Relaxed structures: Fm-3m Rh(100) on Pm-3m KMnF3(100)

5 cells of Rh(100) on 1 of KMnF3(100), with [031] along [011]; the film is strained by −2.1% and −2.1% in the plane and +1.9% along its normal. The learned potential PET-MAD placed the film on the substrate, for up to three pairs of terminations. DFT then relaxed up to 6 Å on each side of the interface, with the rest of the substrate held and the rest of the film rigid, and the same atoms of each slab alone.

The interface (30 F, 10 K, 10 Mn and 35 Rh atoms), relaxed in r2SCAN+rVV10:
85
Lattice="5.8731 0 0 0 5.8731 0 0 0 44.8" pbc="T T F"
F 5.864 0.002 6.511
F 2.938 2.936 6.513
K 2.943 0.005 6.724
K 0 2.938 6.726
F 1.47 1.468 8.515
F 4.404 1.468 8.518
Mn 2.935 2.936 8.459
F 1.469 4.408 8.512
F 4.406 4.405 8.516
Mn 5.872 5.872 8.458
F 0.002 0 10.449
K 2.934 0.001 10.502
F 2.935 2.936 10.451
K 5.871 2.937 10.504
Mn 0 0 12.425
F 1.468 1.468 12.425
F 4.405 1.468 12.425
Mn 2.937 2.937 12.425
F 1.468 4.405 12.425
F 4.405 4.405 12.425
F 0 0 14.502
K 2.937 0 14.502
K 0 2.937 14.502
F 2.937 2.937 14.502
Mn 0 0 16.578
F 1.468 1.468 16.578
F 4.405 1.468 16.578
Mn 2.937 2.937 16.578
F 1.468 4.405 16.578
F 4.405 4.405 16.578
F 0 0 18.655
K 2.937 0 18.655
K 0 2.937 18.655
F 2.937 2.937 18.655
F 4.418 1.48 20.643
F 4.391 4.417 20.635
F 1.481 1.454 20.665
Mn 2.938 2.935 20.676
F 1.456 4.389 20.658
Mn 5.872 5.871 20.711
F 2.987 2.943 22.696
K 5.866 2.944 22.661
F 5.833 5.848 22.749
K 2.942 5.87 22.66
F 1.347 1.615 24.463
F 1.638 4.521 24.497
F 4.226 1.307 24.555
F 4.563 4.203 24.59
Mn 2.928 2.922 24.689
Mn 0.023 0.002 24.832
Rh 4.082 0.595 27.046
Rh 5.247 4.099 27.038
Rh 0.573 1.753 27.062
Rh 1.736 5.269 27.056
Rh 2.906 2.929 27.162
Rh 4.688 2.335 28.949
Rh 1.127 3.526 28.948
Rh 3.506 4.71 28.947
Rh 5.845 5.864 28.931
Rh 2.315 1.149 28.951
Rh 4.086 0.583 30.862
Rh 0.563 1.753 30.862
Rh 2.91 2.929 30.853
Rh 5.256 4.105 30.862
Rh 1.734 5.275 30.862
Rh 2.323 1.167 32.797
Rh 4.672 2.342 32.797
Rh 1.148 3.516 32.797
Rh 3.497 4.691 32.797
Rh 5.846 5.865 32.797
Rh 4.085 0.58 34.726
Rh 0.562 1.755 34.726
Rh 2.911 2.93 34.726
Rh 5.26 4.104 34.726
Rh 1.736 5.279 34.726
Rh 2.325 1.166 36.647
Rh 4.674 2.341 36.647
Rh 1.15 3.515 36.647
Rh 3.499 4.69 36.647
Rh 5.848 5.865 36.647
Rh 4.09 0.58 38.511
Rh 0.566 1.754 38.511
Rh 2.915 2.929 38.511
Rh 5.264 4.104 38.511
Rh 1.74 5.278 38.511

The slab of Pm-3m KMnF3(100) alone (30 F, 10 K and 10 Mn atoms), relaxed in r2SCAN+rVV10:
50
Lattice="5.8731 0 0 0 5.8731 0 0 0 32" pbc="T T F"
F 5.864 0.002 6.942
F 2.938 2.936 6.944
K 2.943 0.005 7.155
K 0 2.938 7.157
F 1.47 1.468 8.946
F 4.404 1.468 8.948
Mn 2.935 2.936 8.889
F 1.469 4.408 8.943
F 4.406 4.405 8.946
Mn 5.872 5.872 8.888
F 0.002 0 10.88
K 2.934 0.001 10.932
F 2.935 2.936 10.882
K 5.871 2.937 10.934
Mn 0 0 12.856
F 1.468 1.468 12.856
F 4.405 1.468 12.856
Mn 2.937 2.937 12.856
F 1.468 4.405 12.856
F 4.405 4.405 12.856
F 0 0 14.932
K 2.937 0 14.932
K 0 2.937 14.932
F 2.937 2.937 14.932
Mn 0 0 17.009
F 1.468 1.468 17.009
F 4.405 1.468 17.009
Mn 2.937 2.937 17.009
F 1.468 4.405 17.009
F 4.405 4.405 17.009
F 0 0 19.085
K 2.937 0 19.085
K 0 2.937 19.085
F 2.937 2.937 19.085
F 1.468 1.468 21.156
F 4.404 1.466 21.157
Mn 2.937 2.936 21.156
F 1.47 4.405 21.155
F 4.407 4.402 21.157
Mn 0.001 5.872 21.156
F 2.937 2.935 23.232
F 0.002 5.872 23.232
K 0 2.934 23.253
K 2.94 5.872 23.253
F 1.475 1.47 25.271
F 4.41 1.464 25.269
Mn 2.937 2.936 25.276
F 1.464 4.407 25.271
F 4.404 4.4 25.269
Mn 0.002 5.872 25.276

The strained slab of Fm-3m Rh(100) alone (35 Rh atoms), relaxed in r2SCAN+rVV10:
35
Lattice="5.8731 0 0 0 5.8731 0 0 0 25.6" pbc="T T F"
Rh 4.091 0.574 7.086
Rh 0.566 1.747 7.086
Rh 2.914 2.922 7.085
Rh 5.266 4.097 7.085
Rh 1.742 5.274 7.085
Rh 3.5 4.684 8.95
Rh 2.325 1.16 8.952
Rh 4.674 2.335 8.95
Rh 1.15 3.51 8.95
Rh 5.849 5.858 8.951
Rh 4.086 0.574 10.874
Rh 0.561 1.749 10.874
Rh 2.91 2.923 10.874
Rh 5.26 4.097 10.874
Rh 1.736 5.272 10.874
Rh 2.324 1.161 12.801
Rh 4.673 2.336 12.801
Rh 1.149 3.51 12.801
Rh 3.498 4.685 12.801
Rh 5.847 5.859 12.801
Rh 4.087 0.574 14.729
Rh 0.563 1.749 14.729
Rh 2.912 2.924 14.729
Rh 5.261 4.098 14.729
Rh 1.737 5.273 14.729
Rh 2.326 1.16 16.651
Rh 4.675 2.335 16.651
Rh 1.151 3.509 16.651
Rh 3.5 4.684 16.651
Rh 5.849 5.859 16.651
Rh 4.091 0.574 18.515
Rh 0.567 1.748 18.515
Rh 2.916 2.923 18.515
Rh 5.265 4.098 18.515
Rh 1.742 5.272 18.515

The interface (30 F, 10 K, 10 Mn and 35 Rh atoms), relaxed in r2SCAN+rVV10:
85
Lattice="5.8731 0 0 0 5.8731 0 0 0 46.08" pbc="T T F"
F 1.468 1.473 6.946
F 4.406 1.469 6.945
F 1.464 4.411 6.945
F 4.401 4.406 6.945
Mn 5.871 0.001 6.997
Mn 2.934 2.937 6.997
K 2.941 0.003 8.885
K 0 2.944 8.888
F 5.87 0 8.956
F 2.935 2.936 8.956
Mn 5.872 -0.001 10.93
F 1.467 1.47 10.927
F 4.403 1.468 10.927
Mn 2.934 2.935 10.93
F 1.468 4.409 10.926
F 4.407 4.403 10.927
F 0 0 12.898
K 2.937 0 12.898
K 0 2.937 12.898
F 2.937 2.937 12.898
Mn 0 0 14.975
F 1.468 1.468 14.975
F 4.405 1.468 14.975
Mn 2.937 2.937 14.975
F 1.468 4.405 14.975
F 4.405 4.405 14.975
F 0 0 17.051
K 2.937 0 17.051
K 0 2.937 17.051
F 2.937 2.937 17.051
Mn 0 0 19.127
F 1.468 1.468 19.127
F 4.405 1.468 19.127
Mn 2.937 2.937 19.127
F 1.468 4.405 19.127
F 4.405 4.405 19.127
K 5.87 2.941 21.108
K 2.94 5.869 21.108
F 2.968 2.963 21.166
F 5.841 5.846 21.165
F 1.462 1.458 23.028
F 4.413 1.461 23.106
F 1.461 4.411 23.094
Mn 0.002 0.003 23.222
Mn 2.934 2.931 23.202
F 4.412 4.411 23.167
K 2.904 0.007 24.914
K 0.035 2.918 24.911
F 2.826 2.843 25.178
F 0.098 0.091 25.271
Rh 0.193 0.224 27.656
Rh 2.56 1.4 27.798
Rh 4.896 2.579 27.829
Rh 1.379 3.748 27.807
Rh 3.725 4.913 27.825
Rh 4.321 0.803 29.648
Rh 0.783 1.971 29.642
Rh 5.501 4.342 29.649
Rh 1.954 5.522 29.638
Rh 3.135 3.161 29.67
Rh 0.203 0.223 31.571
Rh 2.549 1.396 31.569
Rh 4.902 2.57 31.569
Rh 1.377 3.749 31.57
Rh 3.727 4.922 31.569
Rh 4.313 0.81 33.505
Rh 0.789 1.985 33.505
Rh 3.139 3.16 33.505
Rh 5.488 4.334 33.505
Rh 1.964 5.509 33.505
Rh 0.203 0.224 35.433
Rh 2.552 1.398 35.433
Rh 4.901 2.573 35.433
Rh 1.378 3.748 35.433
Rh 3.727 4.922 35.433
Rh 4.315 0.809 37.355
Rh 0.791 1.984 37.355
Rh 3.14 3.159 37.355
Rh 5.49 4.333 37.355
Rh 1.966 5.508 37.355
Rh 0.207 0.223 39.219
Rh 2.557 1.398 39.219
Rh 4.906 2.572 39.219
Rh 1.382 3.747 39.219
Rh 3.731 4.922 39.219

The slab of Pm-3m KMnF3(100) alone (30 F, 10 K and 10 Mn atoms), relaxed in r2SCAN+rVV10:
50
Lattice="5.8731 0 0 0 5.8731 0 0 0 32" pbc="T T F"
Mn 5.871 0.001 7.004
F 1.468 1.473 6.953
F 4.406 1.469 6.952
Mn 2.934 2.937 7.004
F 1.464 4.411 6.952
F 4.401 4.406 6.952
K 2.941 0.003 8.892
K 0 2.944 8.895
F 5.87 0 8.963
F 2.935 2.936 8.963
Mn 5.872 -0.001 10.937
F 1.467 1.47 10.934
F 4.403 1.468 10.934
Mn 2.934 2.935 10.937
F 1.468 4.409 10.933
F 4.407 4.403 10.934
F 0 0 12.905
K 2.937 0 12.905
K 0 2.937 12.905
F 2.937 2.937 12.905
Mn 0 0 14.982
F 1.468 1.468 14.982
F 4.405 1.468 14.982
Mn 2.937 2.937 14.982
F 1.468 4.405 14.982
F 4.405 4.405 14.982
F 0 0 17.058
K 2.937 0 17.058
K 0 2.937 17.058
F 2.937 2.937 17.058
Mn 0 0 19.134
F 1.468 1.468 19.134
F 4.405 1.468 19.134
Mn 2.937 2.937 19.134
F 1.468 4.405 19.134
F 4.405 4.405 19.134
K 0.002 2.935 21.127
K 2.939 5.872 21.127
F 2.939 2.934 21.18
F 0.003 5.871 21.18
F 1.473 1.464 23.167
F 4.409 1.464 23.167
Mn 2.941 2.933 23.25
F 1.473 4.401 23.167
F 4.409 4.401 23.167
Mn 0.004 5.87 23.25
K 0.004 2.933 25.032
K 2.941 5.869 25.032
F 2.942 2.933 25.298
F 0.006 5.869 25.298
